Relaxed structures: P63/mmc Co(10-10) on P4/mmm MnGa(110)

3 cells of Co(10-10) on 1 of MnGa(110), with [0001] along [1-10]; the film is strained by −1.6% and −2.3% in the plane and +2.1% along its normal. The learned potential PET-MAD placed the film on the substrate, for up to three pairs of terminations. DFT then relaxed up to 6 Å on each side of the interface, with the rest of the substrate held and the rest of the film rigid, and the same atoms of each slab alone.

The interface (Co36Ga12Mn12), relaxed in r2SCAN+rVV10:
60
Lattice="3.9116 0 0 0 7.2831 0 0 0 38.4" pbc="T T F"
Mn 1.956 0 7.557
Ga 0 1.821 7.557
Mn 1.956 3.642 7.557
Ga 0 5.462 7.557
Mn 0 0 9.513
Ga 1.956 1.821 9.513
Mn 0 3.642 9.513
Ga 1.956 5.462 9.513
Mn 1.956 0 11.469
Ga 0 1.821 11.469
Mn 1.956 3.642 11.469
Ga 0 5.462 11.469
Ga 2.022 1.823 13.425
Mn 0.064 3.654 13.415
Ga 2.016 5.468 13.417
Mn 0.064 7.274 13.404
Ga 0.142 1.818 15.357
Mn 2.089 3.689 15.363
Ga 0.137 5.473 15.43
Mn 2.093 7.253 15.356
Ga 2.149 1.834 17.166
Ga 2.143 5.469 17.309
Mn 0.253 0.067 17.494
Mn 0.245 3.59 17.457
Co 2.698 6.744 19.334
Co 2.839 1.854 19.379
Co 2.718 4.269 19.375
Co 0.765 5.5 19.922
Co 0.827 0.659 20.069
Co 0.833 3.062 20.075
Co 2.821 0.641 21.513
Co 2.82 3.068 21.501
Co 2.808 5.501 21.45
Co 0.869 1.857 22.232
Co 0.853 4.299 22.189
Co 0.863 6.693 22.192
Co 2.84 1.86 23.648
Co 2.835 4.292 23.625
Co 2.84 6.713 23.635
Co 0.883 0.638 24.382
Co 0.882 3.076 24.381
Co 0.88 5.5 24.377
Co 2.841 0.648 25.805
Co 2.841 3.076 25.805
Co 2.841 5.504 25.805
Co 0.885 1.862 26.532
Co 0.885 4.29 26.532
Co 0.885 6.718 26.532
Co 2.841 1.862 27.986
Co 2.841 4.29 27.986
Co 2.841 6.718 27.986
Co 0.885 0.648 28.713
Co 0.885 3.076 28.713
Co 0.885 5.504 28.713
Co 2.841 0.648 30.167
Co 2.841 3.076 30.167
Co 2.841 5.504 30.167
Co 0.885 1.862 30.894
Co 0.885 4.29 30.894
Co 0.885 6.718 30.894

The strained slab of P63/mmc Co(10-10) alone (Co36), relaxed in r2SCAN+rVV10:
36
Lattice="3.9116 0 0 0 7.2831 0 0 0 25.6" pbc="T T F"
Co 3.102 1.861 7.062
Co 3.102 4.289 7.062
Co 3.102 6.717 7.062
Co 1.146 0.648 7.729
Co 1.146 3.075 7.729
Co 1.146 5.503 7.729
Co 3.102 0.648 9.161
Co 3.102 3.075 9.161
Co 3.102 5.503 9.161
Co 1.146 1.861 9.917
Co 1.146 4.289 9.917
Co 1.146 6.717 9.917
Co 3.102 1.861 11.346
Co 3.102 4.289 11.346
Co 3.102 6.717 11.346
Co 1.146 0.648 12.097
Co 1.146 3.075 12.097
Co 1.146 5.503 12.097
Co 3.102 0.648 13.527
Co 3.102 3.075 13.527
Co 3.102 5.503 13.527
Co 1.146 1.861 14.254
Co 1.146 4.289 14.254
Co 1.146 6.717 14.254
Co 3.102 1.861 15.708
Co 3.102 4.289 15.708
Co 3.102 6.717 15.708
Co 1.146 0.648 16.435
Co 1.146 3.075 16.435
Co 1.146 5.503 16.435
Co 3.102 0.648 17.889
Co 3.102 3.075 17.889
Co 3.102 5.503 17.889
Co 1.146 1.861 18.616
Co 1.146 4.289 18.616
Co 1.146 6.717 18.616
